Relaxed structures from a DFT study of these cases:
- the reaction O-H* + Ru(PhEt)(Et-chd) → O-Ru(PhEt)(Et-chd·H)* (Ru(PhEt)(Et-chd) = (1-ethyl-1,4-cyclohexadiene)(ethylbenzene)ruthenium) at a full inhibitor layer of bis(dimethylamino)dimethylsilane (bound by SiMe2(NMe2)2 + H* → SiC4H12N* + C2H7N; 2.1 per nm²), less one molecule per cell, on amorphous SiO2 with 4.1 OH per nm²
- the reaction Ru(PhEt)(Et-chd) → Ru(PhEt)* + Et-chd (Ru(PhEt)(Et-chd) = (1-ethyl-1,4-cyclohexadiene)(ethylbenzene)ruthenium) at a full inhibitor layer of bis(dimethylamino)dimethylsilane (bound by SiMe2(NMe2)2 + H* → SiC4H12N* + C2H7N; 2.1 per nm²), less one molecule per cell, on amorphous SiO2 with 4.1 OH per nm²
- (1-ethyl-1,4-cyclohexadiene)(ethylbenzene)ruthenium adsorbed on a full inhibitor layer of bis(dimethylamino)dimethylsilane (bound by SiMe2(NMe2)2 + H* → SiC4H12N* + C2H7N; 2.1 per nm²), less one molecule per cell, on amorphous SiO2 with 4.1 OH per nm²
- the reaction [C4H12NSi]* + Ru(PhEt)(Et-chd) → [C4H12NSi]Ru(PhEt)* + Et-chd (Ru(PhEt)(Et-chd) = (1-ethyl-1,4-cyclohexadiene)(ethylbenzene)ruthenium) at a full inhibitor layer of bis(dimethylamino)dimethylsilane (bound by SiMe2(NMe2)2 + H* → SiC4H12N* + C2H7N; 2.1 per nm²), less one molecule per cell, on amorphous SiO2 with 4.1 OH per nm²
- the reaction [C4H12NSi]* + Ru(PhEt)(Et-chd) → [C4H12NSi]Ru(PhEt)* + Et-chd (Ru(PhEt)(Et-chd) = (1-ethyl-1,4-cyclohexadiene)(ethylbenzene)ruthenium) at a full inhibitor layer of bis(dimethylamino)dimethylsilane (bound by SiMe2(NMe2)2 + H* → SiC4H12N* + C2H7N; 2.1 per nm²) on amorphous SiO2 with 4.1 OH per nm²
- (1-ethyl-1,4-cyclohexadiene)(ethylbenzene)ruthenium adsorbed on a full inhibitor layer of bis(dimethylamino)dimethylsilane (bound by SiMe2(NMe2)2 + H* → SiC4H12N* + C2H7N; 2.1 per nm²) on amorphous SiO2 with 4.1 OH per nm²
- the reaction Ru(PhEt)(Et-chd) → Ru(PhEt)* + Et-chd (Ru(PhEt)(Et-chd) = (1-ethyl-1,4-cyclohexadiene)(ethylbenzene)ruthenium) at a full inhibitor layer of bis(dimethylamino)dimethylsilane (bound by SiMe2(NMe2)2 + H* → SiC4H12N* + C2H7N; 2.1 per nm²) on amorphous SiO2 with 4.1 OH per nm²
- the reaction O-H* + Ru(PhEt)(Et-chd) → O-Ru(PhEt)(Et-chd·H)* (Ru(PhEt)(Et-chd) = (1-ethyl-1,4-cyclohexadiene)(ethylbenzene)ruthenium) at a full inhibitor layer of bis(dimethylamino)dimethylsilane (bound by SiMe2(NMe2)2 + H* → SiC4H12N* + C2H7N; 2.1 per nm²) on amorphous SiO2 with 4.1 OH per nm²

They can include metastable forms and reference structures, such as a clean host or a free molecule. Learned potentials proposed many of the starting structures, and made any amorphous part.

A molecule (C16H22Ru), relaxed in r2SCAN+rVV10:
39
C16H22Ru
Ru -0.774 0.48 -0.252
C 2.785 1.772 0.925
C 1.651 2.747 0.637
C 0.628 2.258 -0.353
C -0.733 2.671 -0.219
C -1.723 2.316 -1.179
C -1.391 1.438 -2.218
C -0.069 0.92 -2.29
C 0.947 1.379 -1.404
H 2.383 0.802 1.226
H 3.422 1.618 0.053
H 3.419 2.149 1.728
H 2.063 3.696 0.272
H 1.129 2.986 1.567
H -1.008 3.299 0.62
H -2.735 2.685 -1.073
H -2.141 1.114 -2.928
H 0.182 0.197 -3.056
H 1.955 1 -1.515
C 1.028 -3.709 -0.411
C 0.864 -2.224 -0.747
C -0.2 -1.579 0.095
C -1.555 -1.529 -0.322
C -2.613 -1.323 0.742
C -2.054 -0.068 1.382
C -0.702 -0.119 1.808
C 0.033 -1.422 1.587
H 1.812 -4.169 -1.015
H 1.293 -3.844 0.64
H 0.097 -4.25 -0.59
H 0.613 -2.111 -1.806
H 1.819 -1.711 -0.59
H -1.831 -1.912 -1.301
H -2.746 -2.174 1.433
H -3.58 -1.117 0.282
H -2.724 0.696 1.762
H -0.323 0.607 2.521
H 1.102 -1.303 1.786
H -0.323 -2.267 2.202

A slab (C28H67N3O60RuSi32), relaxed in r2SCAN+rVV10 with the first 34 atoms held:
191
Lattice="12.0481 0 0 -0.1842 12.0409 0 0 0 32.5" pbc="T T F"
H 6.495 8.504 6
H 1.397 2.37 6.221
H 5.891 4.253 6.189
H 11.44 11.547 6.236
O 0.269 11.591 6.618
O 0.771 2.226 6.933
O 8.161 3.645 7.092
H 10.633 4.226 7.212
Si 6.606 3.958 7.436
Si 6.571 8.685 7.449
Si 0.771 0.764 7.654
O 7.192 10.182 7.744
H 2.94 4.14 7.884
Si 9.444 3.98 8.027
O 5.941 2.668 8.148
O 7.549 7.546 8.092
O 5.076 8.57 8.086
O 2.237 0.405 8.21
O 6.488 5.182 8.481
O 9.145 0.083 8.704
O 11.695 0.874 8.784
O 9.067 5.368 8.81
O 3.884 10.753 8.875
O 9.703 2.679 8.951
Si 7.654 6.183 8.968
Si 7.948 10.878 9.001
Si 3.326 0.06 9.347
Si 10.2 1.178 9.301
Si 4.285 9.267 9.312
O 8.806 9.659 9.647
O 2.968 8.441 9.835
O 6.863 11.426 10.101
O 5.329 9.28 10.562
O 2.308 11.819 10.685
Si 3.006 4.297 9.336
O 3.005 5.893 9.47
O 4.471 1.163 9.661
Si 5.363 2.515 9.666
O 4.377 3.744 9.99
O 1.796 3.612 10.172
O 7.308 6.468 10.513
Si 2.846 7.025 10.58
O 6.534 2.623 10.797
O 10.35 1.095 10.904
Si 9.19 9.48 11.215
O 1.409 6.809 11.296
O 10.666 10.043 11.455
O 11.731 3.248 11.588
O 4.137 7.032 11.578
Si 1.294 3.322 11.69
O 9.02 7.969 11.735
Si 7.096 11.489 11.705
O 9.046 3.16 11.805
Si 4.987 8.389 11.914
O 7.98 0.849 12.011
Si 10.453 2.336 11.955
Si 7.611 2.417 11.996
Si 7.69 7.064 11.957
Si 2.01 0.308 12.131
O 8.144 10.336 12.112
O 1.996 1.943 12.229
O 0.308 11.875 12.329
O 6.417 7.931 12.523
O 1.652 4.596 12.665
Si 11.441 10.625 12.745
O 5.851 11.36 12.732
Si 1.118 6.141 12.752
O 4.008 9.252 12.862
O 8.032 5.898 12.998
H 5.101 5.447 13.185
O 0.342 9.399 13.196
O 11.635 6.206 13.292
O 2.741 11.612 13.253
O 10.727 1.779 13.441
O 7.067 2.703 13.494
O 1.883 7.17 13.77
O 10.376 11.193 13.846
H 5.153 3.849 13.917
Si 3.359 10.272 13.939
C 4.847 4.88 14.083
H 3.758 4.908 14.171
Si 1.114 8.523 14.316
H 7.883 10.215 14.322
Si 5.923 11.303 14.385
Si 10.262 0.642 14.485
Si 8.482 5.751 14.555
O 8.692 0.897 14.758
O 9.172 4.317 14.81
Si 11.227 6.593 14.847
Si 7.363 1.824 14.855
O 9.633 6.866 14.88
O 2.286 9.483 14.864
O 7.104 10.318 14.88
O 4.535 10.708 14.944
O 6.154 0.757 14.985
O -0.048 7.978 15.303
H 8.723 3.783 15.496
O 7.192 6.007 15.485
Si 5.587 5.648 15.594
H 5.164 8.059 15.572
H 3.654 7.153 15.672
H 1.63 0.754 15.83
O 11.751 5.438 15.812
O 11.048 0.752 15.882
H 4.045 3.229 16.007
C 4.681 7.196 16.039
O 7.453 2.774 16.142
H 10.065 9.656 16.226
H 6.678 3.424 16.41
H 2.665 11.626 16.364
C 1.917 0.083 16.642
H 1.523 3.334 16.588
N 5.559 4.421 16.871
N 0.689 11.136 16.878
H -0.037 2.67 17.011
C 4.354 3.595 16.987
H 8.886 10.726 17.008
H 4.659 7.384 17.113
H 6.61 9.586 17.069
C 9.904 10.33 17.069
Si 11.131 11.723 17.121
H 2.266 6.231 17.241
C 0.727 3.375 17.336
H 3.522 4.151 17.436
Si 0.089 5.107 17.388
H 1.971 9.557 17.406
H 2.132 0.7 17.53
H 4.562 2.73 17.621
H 4.204 10.086 17.589
H 8.946 4.333 17.817
C 1.124 10.116 17.815
C 1.416 6.296 17.924
H 9.371 6.789 17.9
H 1.089 7.335 17.918
H 0.315 9.405 17.998
H 9.958 9.741 17.989
H 5.589 0.8 18.098
H 6.85 5.552 18.099
C 6.212 9.398 18.057
H 8.049 0.917 18.211
C 5.996 4.881 18.197
H 1.143 3.045 18.289
H 10.224 3.236 18.353
N 10.765 5.266 18.408
C 4.84 9.652 18.351
C 9.775 4.212 18.529
H 10.93 7.361 18.516
C 10.179 6.576 18.619
H 5.193 5.415 18.722
C 11.189 0.56 18.757
H 6.296 4.023 18.806
H 1.435 10.537 18.786
H 10.241 1.08 18.897
H 11.997 1.278 18.9
H 1.771 6.055 18.929
H 8.073 8.657 18.859
C 6.088 0.71 19.059
C 7.024 8.837 19.064
C 7.559 1.051 19.177
H 3.437 0.363 19.308
H 7.778 2.082 19.514
H 9.342 4.206 19.538
H 9.752 6.651 19.627
C 4.315 9.341 19.623
H 11.085 11.858 19.556
H 3.721 2.832 19.774
H 3.273 9.55 19.837
Ru 6.075 10.748 19.814
H 8.751 11.53 20.069
C 7.78 12.006 20.152
C 5.329 0.6 20.258
C 3.831 0.713 20.268
C 6.538 8.619 20.376
C 3.356 2.144 20.539
H 2.265 2.203 20.558
C 5.159 8.873 20.653
H 3.419 0.05 21.037
H 7.665 7.022 21.212
H 8.449 8.582 21.289
C 7.484 8.084 21.423
C 7.038 11.912 21.356
C 6.097 0.865 21.543
H 3.723 2.5 21.504
H 4.753 8.679 21.636
H 6.42 1.912 21.684
H 7.442 11.378 22.209
H 5.482 0.591 22.404
C 7.022 8.236 22.865
H 6.144 7.623 23.074
H 6.767 9.274 23.086
H 7.809 7.923 23.551

A slab (C28H67N3O60RuSi32), relaxed in r2SCAN+rVV10 with the first 34 atoms held:
191
Lattice="12.0481 0 0 -0.1842 12.0409 0 0 0 32.5" pbc="T T F"
H 6.495 8.504 6
H 1.397 2.37 6.221
H 5.891 4.253 6.189
H 11.44 11.547 6.236
O 0.269 11.591 6.618
O 0.771 2.226 6.933
O 8.161 3.645 7.092
H 10.633 4.226 7.212
Si 6.606 3.958 7.436
Si 6.571 8.685 7.449
Si 0.771 0.764 7.654
O 7.192 10.182 7.744
H 2.94 4.14 7.884
Si 9.444 3.98 8.027
O 5.941 2.668 8.148
O 7.549 7.546 8.092
O 5.076 8.57 8.086
O 2.237 0.405 8.21
O 6.488 5.182 8.481
O 9.145 0.083 8.704
O 11.695 0.874 8.784
O 9.067 5.368 8.81
O 3.884 10.753 8.875
O 9.703 2.679 8.951
Si 7.654 6.183 8.968
Si 7.948 10.878 9.001
Si 3.326 0.06 9.347
Si 10.2 1.178 9.301
Si 4.285 9.267 9.312
O 8.806 9.659 9.647
O 2.968 8.441 9.835
O 6.863 11.426 10.101
O 5.329 9.28 10.562
O 2.308 11.819 10.685
Si 3.01 4.297 9.333
O 3.021 5.893 9.46
O 4.471 1.162 9.659
Si 5.362 2.515 9.663
O 4.377 3.742 9.99
O 1.798 3.614 10.169
O 7.312 6.46 10.519
Si 2.858 7.022 10.571
O 6.536 2.628 10.784
O 10.343 1.089 10.905
Si 9.183 9.471 11.217
O 1.415 6.8 11.275
O 10.672 10.001 11.463
O 11.726 3.258 11.567
O 4.139 7.033 11.579
Si 1.291 3.319 11.683
Si 7.09 11.5 11.704
O 9.045 3.163 11.771
O 9.001 7.964 11.754
Si 10.451 2.344 11.939
Si 4.98 8.397 11.917
O 7.948 0.869 12.046
Si 7.602 2.445 11.992
Si 7.67 7.059 11.969
Si 1.998 0.295 12.131
O 8.149 10.352 12.104
O 1.972 1.932 12.224
O 0.3 11.846 12.324
O 6.409 7.943 12.526
O 1.654 4.59 12.661
Si 1.135 6.139 12.731
O 5.834 11.349 12.711
Si 11.415 10.616 12.756
O 4.001 9.253 12.87
O 7.972 5.899 13.034
O 11.646 6.215 13.261
O 0.284 9.395 13.288
O 2.72 11.6 13.259
O 10.747 1.799 13.428
O 7.066 2.809 13.478
H 4.883 5.74 13.679
O 1.893 7.173 13.748
O 10.315 11.217 13.803
Si 3.367 10.277 13.954
Si 1.126 8.503 14.342
H 7.888 10.274 14.26
H 4.857 4.159 14.449
Si 5.929 11.346 14.369
Si 10.245 0.664 14.463
O 9.304 4.174 14.542
Si 8.547 5.617 14.522
C 4.676 5.223 14.619
O 8.699 1 14.767
Si 7.355 1.916 14.832
H 3.614 5.362 14.832
Si 11.253 6.545 14.828
O 6.168 0.816 14.913
O 9.653 6.764 14.908
O 2.3 9.467 14.88
O 7.145 10.404 14.859
O 4.544 10.748 14.937
H 10.149 4.136 15.009
O 0.002 7.882 15.345
H 5.987 8.259 15.314
O 7.351 5.587 15.591
O 11.706 5.28 15.713
O 11.071 0.714 15.841
H 1.667 0.669 15.916
Si 5.742 5.895 15.979
H 7.419 3.737 16.132
H 10.234 9.581 16.06
O 7.263 2.783 16.18
H 1.753 3.277 16.212
C 5.602 7.727 16.186
H 4.558 8.022 16.328
H 2.642 11.487 16.467
H 4.045 3.688 16.623
H 0.246 2.52 16.695
H 8.893 10.543 16.695
C 1.733 12.033 16.734
C 9.919 10.22 16.887
C 0.999 3.246 17.003
H 2.406 6.132 16.975
H 6.164 8.097 17.049
N 0.647 11.094 16.967
Si 11.071 11.665 17.083
Si 0.283 4.928 17.233
N 5.41 5.062 17.434
H 5.193 0.728 17.454
H 10.181 3.22 17.505
H 1.915 9.514 17.489
H 2.153 0.603 17.619
C 4.576 3.884 17.553
H 9.094 4.617 17.615
H 7.679 0.553 17.665
C 1.576 6.176 17.687
H 1.201 7.199 17.694
H 5.175 2.996 17.795
H 9.893 9.603 17.789
H 1.48 2.883 17.913
C 1.039 10.039 17.883
H 0.232 9.311 17.996
C 9.906 4.077 18.125
C 5.445 12.035 18.121
C 6.85 11.95 18.249
H 3.83 4.015 18.348
N 11.052 4.937 18.372
H 6.826 6.182 18.516
C 6.222 5.276 18.615
H 9.948 6.74 18.614
C 10.92 0.548 18.667
H 9.89 0.911 18.73
H 1.991 5.956 18.674
H 11.582 1.411 18.775
H 6.902 4.431 18.789
H 3.533 11.346 18.85
H 3.313 8.377 18.888
H 1.303 10.414 18.887
C 4.608 11.221 18.911
H 9.5 3.685 19.066
C 10.688 6.114 19.139
C 7.39 10.966 19.124
H 8.461 10.89 19.254
H 3.219 1.494 19.447
H 11.565 6.725 19.351
H 5.597 5.38 19.512
H 4.734 7.544 19.5
H 10.907 11.937 19.529
C 3.847 8.105 19.8
C 5.135 10.262 19.826
C 6.546 10.116 19.868
H 5.143 2.822 20.122
H 10.246 5.818 20.097
Ru 6.21 0.212 20.317
H 1.677 1.561 20.314
C 2.737 1.819 20.371
H 2.812 2.908 20.413
H 3.205 7.443 20.385
H 7.535 3.2 20.617
C 4.23 9.35 20.6
H 6.984 9.4 20.557
C 5.637 2.221 20.876
H 3.327 9.898 20.884
H 8.667 1.107 21.355
C 7 2.639 21.386
H 4.727 9.058 21.53
H 3.119 0.116 21.643
C 3.392 1.176 21.586
C 7.613 1.267 21.559
C 4.892 1.303 21.661
C 6.88 0.344 22.347
H 6.984 3.257 22.301
H 2.972 1.63 22.497
H 7.182 11.504 22.756
C 5.57 0.822 22.93
H 4.828 12.023 23.352
H 5.657 1.59 23.721

A slab (C28H67N3O60RuSi32), relaxed in r2SCAN+rVV10 with the first 34 atoms held:
191
Lattice="12.0481 0 0 -0.1842 12.0409 0 0 0 32.5" pbc="T T F"
H 6.495 8.504 6
H 1.397 2.37 6.221
H 5.891 4.253 6.189
H 11.44 11.547 6.236
O 0.269 11.591 6.618
O 0.771 2.226 6.933
O 8.161 3.645 7.092
H 10.633 4.226 7.212
Si 6.606 3.958 7.436
Si 6.571 8.685 7.449
Si 0.771 0.764 7.654
O 7.192 10.182 7.744
H 2.94 4.14 7.884
Si 9.444 3.98 8.027
O 5.941 2.668 8.148
O 7.549 7.546 8.092
O 5.076 8.57 8.086
O 2.237 0.405 8.21
O 6.488 5.182 8.481
O 9.145 0.083 8.704
O 11.695 0.874 8.784
O 9.067 5.368 8.81
O 3.884 10.753 8.875
O 9.703 2.679 8.951
Si 7.654 6.183 8.968
Si 7.948 10.878 9.001
Si 3.326 0.06 9.347
Si 10.2 1.178 9.301
Si 4.285 9.267 9.312
O 8.806 9.659 9.647
O 2.968 8.441 9.835
O 6.863 11.426 10.101
O 5.329 9.28 10.562
O 2.308 11.819 10.685
Si 3.008 4.298 9.337
O 3.003 5.894 9.476
O 4.471 1.164 9.661
Si 5.365 2.515 9.668
O 4.379 3.745 9.989
O 1.798 3.613 10.176
O 7.299 6.475 10.508
Si 2.846 7.027 10.585
O 6.533 2.621 10.803
O 10.354 1.095 10.903
Si 9.192 9.48 11.214
O 1.412 6.81 11.309
O 10.67 10.04 11.453
O 11.732 3.251 11.588
O 4.137 7.034 11.585
Si 1.296 3.323 11.693
O 9.02 7.969 11.73
Si 7.099 11.489 11.705
O 9.048 3.16 11.802
Si 7.686 7.069 11.95
Si 4.987 8.393 11.916
O 7.988 0.847 12.008
Si 10.455 2.336 11.952
Si 7.614 2.415 11.999
Si 2.013 0.308 12.131
O 8.147 10.335 12.112
O 1.995 1.943 12.23
O 0.312 11.87 12.33
O 6.418 7.937 12.524
O 1.654 4.593 12.673
Si 11.448 10.617 12.743
O 5.856 11.365 12.736
Si 1.124 6.139 12.764
O 4.009 9.256 12.865
O 8.028 5.896 12.979
O 0.351 9.389 13.187
H 4.985 5.399 13.256
O 11.644 6.201 13.314
O 2.747 11.617 13.254
O 10.733 1.774 13.436
O 7.08 2.692 13.501
O 1.89 7.168 13.784
O 10.386 11.182 13.848
Si 3.363 10.278 13.943
H 5.174 3.798 13.963
C 4.821 4.808 14.16
H 3.738 4.773 14.313
Si 1.118 8.524 14.319
H 7.884 10.206 14.312
Si 5.932 11.303 14.389
Si 10.281 0.634 14.482
Si 8.482 5.759 14.532
O 8.712 0.887 14.766
O 9.175 4.326 14.774
Si 7.385 1.818 14.865
Si 11.216 6.608 14.861
O 9.623 6.885 14.861
O 2.287 9.489 14.867
O 7.11 10.312 14.876
O 4.541 10.71 14.947
O 6.174 0.752 15
O -0.045 7.987 15.307
H 8.749 3.793 15.473
O 7.19 6.019 15.458
Si 5.6 5.627 15.624
H 3.654 7.111 15.62
H 5.155 8.037 15.613
H 1.732 0.684 15.891
O 11.089 0.759 15.864
O 11.694 5.467 15.859
C 4.659 7.162 16.042
O 7.493 2.771 16.148
H 1.72 3.497 16.1
H 4.161 3.154 16.203
H 6.741 3.44 16.445
H 10.004 9.731 16.381
H 2.689 11.495 16.456
H 0.268 2.633 16.56
C 1.967 0.007 16.715
C 1.009 3.348 16.918
N 5.66 4.444 16.941
N 0.683 11.121 16.941
H 6.621 9.533 17.011
C 4.486 3.593 17.147
H 4.577 7.335 17.115
C 9.886 10.443 17.201
H 8.877 10.864 17.155
Si 11.156 11.795 17.161
Si 0.226 4.972 17.323
H 2.306 6.268 17.27
H 10.161 3.181 17.413
H 1.9 9.482 17.431
H 2.203 0.62 17.599
H 3.649 4.15 17.585
H 9.058 4.549 17.625
H 4.223 9.921 17.648
H 4.744 2.777 17.828
H 1.545 2.906 17.76
C 1.059 10.049 17.847
C 1.46 6.208 17.958
H 1.041 7.212 18.034
C 6.275 9.302 18.01
H 0.226 9.356 17.977
H 5.526 0.643 18.121
C 9.863 3.972 18.104
H 6.978 5.654 18.061
H 9.954 9.894 18.144
C 6.143 4.971 18.225
H 7.976 0.944 18.275
C 4.908 9.495 18.37
N 10.991 4.818 18.453
C 11.243 0.763 18.722
H 11.935 1.606 18.721
H 8.196 8.616 18.687
H 5.353 5.513 18.761
H 9.829 6.56 18.823
H 1.364 10.414 18.843
H 10.241 1.155 18.901
H 6.486 4.146 18.857
H 1.849 5.922 18.939
H 9.441 3.495 18.997
C 7.157 8.753 18.959
C 6.022 0.563 19.085
C 7.46 1.009 19.235
C 10.581 5.913 19.308
H 3.225 12.001 19.306
H 11.5 0.124 19.573
H 7.591 2.043 19.606
H 11.433 6.532 19.59
H 3.487 2.452 19.704
C 4.448 9.117 19.65
Ru 6.14 10.605 19.804
H 3.407 9.271 19.912
H 8.759 11.581 20.103
H 10.129 5.53 20.231
C 7.751 11.973 20.188
C 3.758 0.365 20.26
C 5.261 0.372 20.272
H 9.604 8.398 20.349
C 6.742 8.498 20.288
H 2.069 1.726 20.473
C 3.161 1.758 20.482
C 5.36 8.669 20.625
H 3.205 11.732 21.042
H 7.781 6.877 21.189
C 7.701 7.964 21.322
C 9.094 8.581 21.296
H 3.475 2.17 21.444
H 9.041 9.66 21.444
C 7.003 11.797 21.379
C 5.99 0.662 21.571
H 5.021 8.432 21.627
H 6.235 1.726 21.741
H 9.715 8.155 22.086
H 7.426 11.273 22.229
H 7.256 8.116 22.309
H 5.386 0.325 22.417

A slab (C12H45N3O60Si32), relaxed in r2SCAN+rVV10 with the first 34 atoms held:
152
Lattice="12.0481 0 0 -0.1842 12.0409 0 0 0 27.5" pbc="T T F"
H 6.495 8.504 6
H 1.397 2.37 6.221
H 5.891 4.253 6.189
H 11.44 11.547 6.235
O 0.269 11.591 6.618
O 0.771 2.226 6.933
O 8.161 3.645 7.092
H 10.633 4.226 7.212
Si 6.606 3.958 7.436
Si 6.571 8.685 7.449
Si 0.771 0.764 7.654
O 7.192 10.182 7.743
H 2.94 4.14 7.884
Si 9.444 3.98 8.027
O 5.941 2.668 8.148
O 7.549 7.546 8.092
O 5.076 8.57 8.086
O 2.237 0.405 8.21
O 6.488 5.182 8.481
O 9.145 0.083 8.704
O 11.695 0.874 8.784
O 9.067 5.368 8.81
O 3.884 10.753 8.875
O 9.703 2.679 8.951
Si 7.654 6.183 8.968
Si 7.948 10.878 9
Si 3.326 0.06 9.347
Si 10.2 1.178 9.301
Si 4.285 9.267 9.312
O 8.806 9.659 9.647
O 2.968 8.441 9.835
O 6.863 11.426 10.101
O 5.329 9.28 10.562
O 2.308 11.819 10.685
Si 3.007 4.295 9.335
O 3.01 5.891 9.47
O 4.473 1.162 9.661
Si 5.365 2.514 9.667
O 4.377 3.741 9.99
O 1.796 3.608 10.171
O 7.306 6.466 10.515
Si 2.853 7.024 10.579
O 6.537 2.625 10.797
O 10.351 1.097 10.904
Si 9.193 9.473 11.212
O 1.42 6.801 11.301
O 10.679 10.012 11.442
O 11.733 3.255 11.595
O 4.143 7.034 11.578
Si 1.298 3.318 11.691
O 9.015 7.964 11.736
Si 7.099 11.487 11.706
O 9.048 3.156 11.817
Si 4.985 8.397 11.916
O 7.975 0.851 12.017
Si 10.458 2.334 11.959
Si 7.608 2.419 12.001
Si 7.68 7.067 11.959
Si 2.007 0.299 12.131
O 8.154 10.338 12.108
O 1.986 1.933 12.228
O 0.311 11.847 12.327
O 6.415 7.944 12.524
O 1.681 4.584 12.666
Si 11.445 10.595 12.737
O 5.857 11.351 12.736
Si 1.15 6.128 12.758
O 4.004 9.252 12.87
O 8.004 5.909 13.015
O 0.338 9.369 13.207
O 11.671 6.183 13.307
O 2.741 11.611 13.255
O 10.75 1.761 13.436
O 7.053 2.71 13.498
H 4.827 5.778 13.521
O 1.917 7.161 13.773
O 10.363 11.165 13.818
Si 3.361 10.277 13.949
H 5.166 4.125 14.024
Si 1.133 8.504 14.322
H 7.867 10.18 14.317
C 4.768 5.084 14.361
Si 5.928 11.298 14.391
Si 10.278 0.613 14.467
Si 8.51 5.744 14.549
H 3.706 4.957 14.586
O 9.202 4.299 14.734
O 8.714 0.905 14.75
Si 7.379 1.824 14.85
Si 11.254 6.567 14.859
O 9.666 6.855 14.868
O 2.286 9.485 14.873
O 7.101 10.307 14.888
O 4.533 10.721 14.948
O 6.177 0.753 14.99
O -0.009 7.941 15.322
H 8.817 3.777 15.461
O 7.276 5.989 15.55
O 11.736 5.405 15.834
Si 5.673 5.75 15.826
O 11.088 0.681 15.852
H 5.484 8.181 15.852
O 7.502 2.763 16.148
H 1.71 3.328 16.142
H 1.71 0.671 16.208
H 4.153 3.283 16.24
H 3.924 7.459 16.241
H 10.08 9.572 16.249
H 6.784 3.436 16.442
C 4.999 7.375 16.411
H 0.204 2.559 16.597
H 2.615 11.38 16.626
H 8.821 10.686 16.79
C 0.974 3.247 16.947
C 1.732 11.939 16.949
C 9.816 10.296 17.022
N 5.688 4.478 17.052
H 2.391 6.115 17.141
N 0.597 11.039 17.073
Si 11.047 11.681 17.141
C 4.53 3.597 17.212
Si 0.271 4.918 17.3
H 10.135 3.237 17.447
H 5.191 7.557 17.471
H 1.782 9.369 17.501
H 9.108 4.67 17.614
H 4.827 2.698 17.761
H 1.465 2.802 17.814
H 3.716 4.079 17.767
H 2.175 0.394 17.899
C 1.578 6.108 17.872
H 1.21 7.131 17.95
H 0.075 9.195 17.927
C 0.912 9.895 17.909
H 9.734 9.762 17.972
C 9.876 4.061 18.114
H 7.057 5.568 18.227
C 6.237 4.861 18.355
N 11.048 4.848 18.452
C 10.899 0.645 18.675
H 9.869 1.008 18.691
H 11.558 1.511 18.761
H 2 5.818 18.837
H 9.996 6.66 18.833
H 6.627 3.98 18.873
H 1.154 10.175 18.948
H 9.423 3.63 19.015
H 5.473 5.325 18.994
C 10.711 5.968 19.309
H 11.045 0.025 19.565
H 11.603 6.534 19.579
H 10.251 5.609 20.236
